Relaxed structures: Ca3AlO

A uniaxial stress strained Ca3AlO along [110]. Positive strain is tensile. Indices refer to the conventional cell of the ordered crystal (Pm-3m). The atoms and the rest of the lattice relaxed, so that the only stress is the imposed one.

Ca3AlO (Pm-3m), relaxed in AM05 (VASP):
{"group": "Pm-3m", "cell": {"a": 4.802}, "sites": [["Al", "1a", 0, 0, 0], ["Ca", "3c", 0, 0.5, 0.5], ["O", "1b", 0.5, 0.5, 0.5]]}

Ca3AlO (Pm-3m), relaxed in HSE03 (our DFT code):
{"group": "Pm-3m", "cell": {"a": 4.838}, "sites": [["Al", "1a", 0, 0, 0], ["Ca", "3c", 0, 0.5, 0.5], ["O", "1b", 0.5, 0.5, 0.5]]}

Ca3AlO (Pm-3m), relaxed in LDA (CP2K):
{"group": "Pm-3m", "cell": {"a": 4.749}, "sites": [["Al", "1a", 0, 0, 0], ["Ca", "3c", 0, 0.5, 0.5], ["O", "1b", 0.5, 0.5, 0.5]]}

Ca3AlO (Pm-3m), -1% uniaxial strain along [110], relaxed in r2SCAN (our DFT code) (doubtful: the k-mesh, or the interpolation on it, may be too coarse):
{"group": "Cmmm", "cell": {"a": 6.754, "b": 6.819, "c": 4.846}, "sites": [["Al", "2a", 0, 0, 0], ["Ca", "2b", 0, 0.5, 0], ["Ca", "4f", 0.25, 0.25, 0.5], ["O", "2c", 0, 0.5, 0.5]]}

Ca3AlO (Pm-3m), -1% uniaxial strain along [110], relaxed in PBEsol (our DFT code) (doubtful: the k-mesh, or the interpolation on it, may be too coarse):
{"group": "Cmmm", "cell": {"a": 6.698, "b": 6.763, "c": 4.806}, "sites": [["Al", "2a", 0, 0, 0], ["Ca", "2b", 0, 0.5, 0], ["Ca", "4f", 0.25, 0.25, 0.5], ["O", "2c", 0, 0.5, 0.5]]}

Ca3AlO (Pm-3m), -1% uniaxial strain along [110], relaxed in SOGGA (VASP) (doubtful: the k-mesh, or the interpolation on it, may be too coarse):
{"group": "Cmmm", "cell": {"a": 6.701, "b": 6.767, "c": 4.807}, "sites": [["Al", "2a", 0, 0, 0], ["Ca", "2b", 0, 0.5, 0], ["Ca", "4f", 0.25, 0.25, 0.5], ["O", "2c", 0, 0.5, 0.5]]}

Ca3AlO (Pm-3m), -1% uniaxial strain along [110], relaxed in AM05 (VASP) (doubtful: the k-mesh, or the interpolation on it, may be too coarse):
{"group": "Cmmm", "cell": {"a": 6.723, "b": 6.787, "c": 4.825}, "sites": [["Al", "2a", 0, 0, 0], ["Ca", "2b", 0, 0.5, 0], ["Ca", "4f", 0.25, 0.25, 0.5], ["O", "2c", 0, 0.5, 0.5]]}

Ca3AlO (Pm-3m), -1% uniaxial strain along [110], relaxed in HSE06 (our DFT code) (doubtful: the k-mesh, or the interpolation on it, may be too coarse):
{"group": "Cmmm", "cell": {"a": 6.772, "b": 6.843, "c": 4.852}, "sites": [["Al", "2a", 0, 0, 0], ["Ca", "2b", 0, 0.5, 0], ["Ca", "4f", 0.25, 0.25, 0.5], ["O", "2c", 0, 0.5, 0.5]]}

Ca3AlO (Pm-3m), -1% uniaxial strain along [110], relaxed in HSE03 (our DFT code) (doubtful: the k-mesh, or the interpolation on it, may be too coarse):
{"group": "Cmmm", "cell": {"a": 6.774, "b": 6.844, "c": 4.853}, "sites": [["Al", "2a", 0, 0, 0], ["Ca", "2b", 0, 0.5, 0], ["Ca", "4f", 0.25, 0.25, 0.5], ["O", "2c", 0, 0.5, 0.5]]}

Ca3AlO (Pm-3m), -1% uniaxial strain along [110], relaxed in LDA (CP2K) (doubtful: the k-mesh, or the interpolation on it, may be too coarse):
{"group": "Cmmm", "cell": {"a": 6.649, "b": 6.71, "c": 4.776}, "sites": [["Al", "2a", 0, 0, 0], ["Ca", "2b", 0, 0.5, 0], ["Ca", "4f", 0.25, 0.25, 0.5], ["O", "2c", 0, 0.5, 0.5]]}

Ca3AlO (Pm-3m), -0.5% uniaxial strain along [110], relaxed in r2SCAN (our DFT code) (doubtful: the k-mesh, or the interpolation on it, may be too coarse):
{"group": "Cmmm", "cell": {"a": 6.788, "b": 6.82, "c": 4.835}, "sites": [["Al", "2a", 0, 0, 0], ["Ca", "2b", 0, 0.5, 0], ["Ca", "4f", 0.25, 0.25, 0.5], ["O", "2c", 0, 0.5, 0.5]]}

Ca3AlO (Pm-3m), -0.5% uniaxial strain along [110], relaxed in PBEsol (our DFT code) (doubtful: the k-mesh, or the interpolation on it, may be too coarse):
{"group": "Cmmm", "cell": {"a": 6.732, "b": 6.764, "c": 4.795}, "sites": [["Al", "2a", 0, 0, 0], ["Ca", "2b", 0, 0.5, 0], ["Ca", "4f", 0.25, 0.25, 0.5], ["O", "2c", 0, 0.5, 0.5]]}

Ca3AlO (Pm-3m), -0.5% uniaxial strain along [110], relaxed in SOGGA (VASP) (doubtful: the k-mesh, or the interpolation on it, may be too coarse):
{"group": "Cmmm", "cell": {"a": 6.735, "b": 6.768, "c": 4.797}, "sites": [["Al", "2a", 0, 0, 0], ["Ca", "2b", 0, 0.5, 0], ["Ca", "4f", 0.25, 0.25, 0.5], ["O", "2c", 0, 0.5, 0.5]]}

Ca3AlO (Pm-3m), -0.5% uniaxial strain along [110], relaxed in AM05 (VASP) (doubtful: the k-mesh, or the interpolation on it, may be too coarse):
{"group": "Cmmm", "cell": {"a": 6.757, "b": 6.789, "c": 4.814}, "sites": [["Al", "2a", 0, 0, 0], ["Ca", "2b", 0, 0.5, 0], ["Ca", "4f", 0.25, 0.25, 0.5], ["O", "2c", 0, 0.5, 0.5]]}

Ca3AlO (Pm-3m), -0.5% uniaxial strain along [110], relaxed in HSE06 (our DFT code) (doubtful: the k-mesh, or the interpolation on it, may be too coarse):
{"group": "Cmmm", "cell": {"a": 6.807, "b": 6.842, "c": 4.844}, "sites": [["Al", "2a", 0, 0, 0], ["Ca", "2b", 0, 0.5, 0], ["Ca", "4f", 0.25, 0.25, 0.5], ["O", "2c", 0, 0.5, 0.5]]}

Ca3AlO (Pm-3m), -0.5% uniaxial strain along [110], relaxed in HSE03 (our DFT code) (doubtful: the k-mesh, or the interpolation on it, may be too coarse):
{"group": "Cmmm", "cell": {"a": 6.808, "b": 6.843, "c": 4.845}, "sites": [["Al", "2a", 0, 0, 0], ["Ca", "2b", 0, 0.5, 0], ["Ca", "4f", 0.25, 0.25, 0.5], ["O", "2c", 0, 0.5, 0.5]]}

Ca3AlO (Pm-3m), -0.5% uniaxial strain along [110], relaxed in LDA (CP2K) (doubtful: the k-mesh, or the interpolation on it, may be too coarse):
{"group": "Cmmm", "cell": {"a": 6.682, "b": 6.713, "c": 4.762}, "sites": [["Al", "2a", 0, 0, 0], ["Ca", "2b", 0, 0.5, 0], ["Ca", "4f", 0.25, 0.25, 0.5], ["O", "2c", 0, 0.5, 0.5]]}

Ca3AlO (Pm-3m), +0.5% uniaxial strain along [110], relaxed in r2SCAN (our DFT code) (doubtful: the k-mesh, or the interpolation on it, may be too coarse):
{"group": "Cmmm", "cell": {"a": 6.825, "b": 6.856, "c": 4.812}, "sites": [["Al", "2a", 0, 0, 0], ["Ca", "2b", 0, 0.5, 0], ["Ca", "4f", 0.25, 0.25, 0.5], ["O", "2c", 0, 0.5, 0.5]]}

Ca3AlO (Pm-3m), +0.5% uniaxial strain along [110], relaxed in PBEsol (our DFT code) (doubtful: the k-mesh, or the interpolation on it, may be too coarse):
{"group": "Cmmm", "cell": {"a": 6.767, "b": 6.799, "c": 4.772}, "sites": [["Al", "2a", 0, 0, 0], ["Ca", "2b", 0, 0.5, 0], ["Ca", "4f", 0.25, 0.25, 0.5], ["O", "2c", 0, 0.5, 0.5]]}

Ca3AlO (Pm-3m), +0.5% uniaxial strain along [110], relaxed in SOGGA (VASP) (doubtful: the k-mesh, or the interpolation on it, may be too coarse):
{"group": "Cmmm", "cell": {"a": 6.77, "b": 6.802, "c": 4.775}, "sites": [["Al", "2a", 0, 0, 0], ["Ca", "2b", 0, 0.5, 0], ["Ca", "4f", 0.25, 0.25, 0.5], ["O", "2c", 0, 0.5, 0.5]]}

Ca3AlO (Pm-3m), +0.5% uniaxial strain along [110], relaxed in AM05 (VASP) (doubtful: the k-mesh, or the interpolation on it, may be too coarse):
{"group": "Cmmm", "cell": {"a": 6.793, "b": 6.825, "c": 4.79}, "sites": [["Al", "2a", 0, 0, 0], ["Ca", "2b", 0, 0.5, 0], ["Ca", "4f", 0.25, 0.25, 0.5], ["O", "2c", 0, 0.5, 0.5]]}

Ca3AlO (Pm-3m), +0.5% uniaxial strain along [110], relaxed in HSE06 (our DFT code) (doubtful: the k-mesh, or the interpolation on it, may be too coarse):
{"group": "Cmmm", "cell": {"a": 6.84, "b": 6.875, "c": 4.83}, "sites": [["Al", "2a", 0, 0, 0], ["Ca", "2b", 0, 0.5, 0], ["Ca", "4f", 0.25, 0.25, 0.5], ["O", "2c", 0, 0.5, 0.5]]}

Ca3AlO (Pm-3m), +0.5% uniaxial strain along [110], relaxed in HSE03 (our DFT code) (doubtful: the k-mesh, or the interpolation on it, may be too coarse):
{"group": "Cmmm", "cell": {"a": 6.841, "b": 6.876, "c": 4.831}, "sites": [["Al", "2a", 0, 0, 0], ["Ca", "2b", 0, 0.5, 0], ["Ca", "4f", 0.25, 0.25, 0.5], ["O", "2c", 0, 0.5, 0.5]]}

Ca3AlO (Pm-3m), +0.5% uniaxial strain along [110], relaxed in LDA (CP2K) (doubtful: the k-mesh, or the interpolation on it, may be too coarse):
{"group": "Cmmm", "cell": {"a": 6.719, "b": 6.75, "c": 4.736}, "sites": [["Al", "2a", 0, 0, 0], ["Ca", "2b", 0, 0.5, 0], ["Ca", "4f", 0.25, 0.25, 0.5], ["O", "2c", 0, 0.5, 0.5]]}

Ca3AlO (Pm-3m), +1% uniaxial strain along [110], relaxed in r2SCAN (our DFT code) (doubtful: the k-mesh, or the interpolation on it, may be too coarse):
{"group": "Cmmm", "cell": {"a": 6.828, "b": 6.891, "c": 4.799}, "sites": [["Al", "2a", 0, 0, 0], ["Ca", "2b", 0, 0.5, 0], ["Ca", "4f", 0.25, 0.25, 0.5], ["O", "2c", 0, 0.5, 0.5]]}

Ca3AlO (Pm-3m), +1% uniaxial strain along [110], relaxed in PBEsol (our DFT code) (doubtful: the k-mesh, or the interpolation on it, may be too coarse):
{"group": "Cmmm", "cell": {"a": 6.769, "b": 6.833, "c": 4.761}, "sites": [["Al", "2a", 0, 0, 0], ["Ca", "2b", 0, 0.5, 0], ["Ca", "4f", 0.25, 0.25, 0.5], ["O", "2c", 0, 0.5, 0.5]]}

Ca3AlO (Pm-3m), +1% uniaxial strain along [110], relaxed in SOGGA (VASP) (doubtful: the k-mesh, or the interpolation on it, may be too coarse):
{"group": "Cmmm", "cell": {"a": 6.772, "b": 6.836, "c": 4.764}, "sites": [["Al", "2a", 0, 0, 0], ["Ca", "2b", 0, 0.5, 0], ["Ca", "4f", 0.25, 0.25, 0.5], ["O", "2c", 0, 0.5, 0.5]]}

Ca3AlO (Pm-3m), +1% uniaxial strain along [110], relaxed in AM05 (VASP) (doubtful: the k-mesh, or the interpolation on it, may be too coarse):
{"group": "Cmmm", "cell": {"a": 6.796, "b": 6.858, "c": 4.777}, "sites": [["Al", "2a", 0, 0, 0], ["Ca", "2b", 0, 0.5, 0], ["Ca", "4f", 0.25, 0.25, 0.5], ["O", "2c", 0, 0.5, 0.5]]}

Ca3AlO (Pm-3m), +1% uniaxial strain along [110], relaxed in HSE06 (our DFT code) (doubtful: the k-mesh, or the interpolation on it, may be too coarse):
{"group": "Cmmm", "cell": {"a": 6.839, "b": 6.909, "c": 4.823}, "sites": [["Al", "2a", 0, 0, 0], ["Ca", "2b", 0, 0.5, 0], ["Ca", "4f", 0.25, 0.25, 0.5], ["O", "2c", 0, 0.5, 0.5]]}

Ca3AlO (Pm-3m), +1% uniaxial strain along [110], relaxed in HSE03 (our DFT code) (doubtful: the k-mesh, or the interpolation on it, may be too coarse):
{"group": "Cmmm", "cell": {"a": 6.841, "b": 6.91, "c": 4.823}, "sites": [["Al", "2a", 0, 0, 0], ["Ca", "2b", 0, 0.5, 0], ["Ca", "4f", 0.25, 0.25, 0.5], ["O", "2c", 0, 0.5, 0.5]]}

Ca3AlO (Pm-3m), +1% uniaxial strain along [110], relaxed in LDA (CP2K) (doubtful: the k-mesh, or the interpolation on it, may be too coarse):
{"group": "Cmmm", "cell": {"a": 6.723, "b": 6.783, "c": 4.722}, "sites": [["Al", "2a", 0, 0, 0], ["Ca", "2b", 0, 0.5, 0], ["Ca", "4f", 0.25, 0.25, 0.5], ["O", "2c", 0, 0.5, 0.5]]}

Ca3AlO (Pm-3m), +1% uniaxial strain along [110], other dimensions held, relaxed in r2SCAN (our DFT code):
{"group": "Cmmm", "cell": {"a": 6.822, "b": 6.891, "c": 4.824}, "sites": [["Al", "2a", 0, 0, 0], ["Ca", "2b", 0, 0.5, 0], ["Ca", "4f", 0.25, 0.25, 0.5], ["O", "2c", 0, 0.5, 0.5]]}

Ca3AlO (Pm-3m), +1% uniaxial strain along [110], other dimensions held, relaxed in PBEsol (our DFT code):
{"group": "Cmmm", "cell": {"a": 6.766, "b": 6.833, "c": 4.784}, "sites": [["Al", "2a", 0, 0, 0], ["Ca", "2b", 0, 0.5, 0], ["Ca", "4f", 0.25, 0.25, 0.5], ["O", "2c", 0, 0.5, 0.5]]}

Ca3AlO (Pm-3m), +1% uniaxial strain along [110], other dimensions held, relaxed in SOGGA (VASP):
{"group": "Cmmm", "cell": {"a": 6.768, "b": 6.836, "c": 4.786}, "sites": [["Al", "2a", 0, 0, 0], ["Ca", "2b", 0, 0.5, 0], ["Ca", "4f", 0.25, 0.25, 0.5], ["O", "2c", 0, 0.5, 0.5]]}

Ca3AlO (Pm-3m), +1% uniaxial strain along [110], other dimensions held, relaxed in AM05 (VASP):
{"group": "Cmmm", "cell": {"a": 6.791, "b": 6.858, "c": 4.802}, "sites": [["Al", "2a", 0, 0, 0], ["Ca", "2b", 0, 0.5, 0], ["Ca", "4f", 0.25, 0.25, 0.5], ["O", "2c", 0, 0.5, 0.5]]}

Ca3AlO (Pm-3m), +1% uniaxial strain along [110], other dimensions held, relaxed in HSE06 (our DFT code):
{"group": "Cmmm", "cell": {"a": 6.841, "b": 6.909, "c": 4.837}, "sites": [["Al", "2a", 0, 0, 0], ["Ca", "2b", 0, 0.5, 0], ["Ca", "4f", 0.25, 0.25, 0.5], ["O", "2c", 0, 0.5, 0.5]]}

Ca3AlO (Pm-3m), +1% uniaxial strain along [110], other dimensions held, relaxed in HSE03 (our DFT code):
{"group": "Cmmm", "cell": {"a": 6.842, "b": 6.91, "c": 4.838}, "sites": [["Al", "2a", 0, 0, 0], ["Ca", "2b", 0, 0.5, 0], ["Ca", "4f", 0.25, 0.25, 0.5], ["O", "2c", 0, 0.5, 0.5]]}

Ca3AlO (Pm-3m), +1% uniaxial strain along [110], other dimensions held, relaxed in LDA (CP2K):
{"group": "Cmmm", "cell": {"a": 6.716, "b": 6.783, "c": 4.749}, "sites": [["Al", "2a", 0, 0, 0], ["Ca", "2b", 0, 0.5, 0], ["Ca", "4f", 0.25, 0.25, 0.5], ["O", "2c", 0, 0.5, 0.5]]}
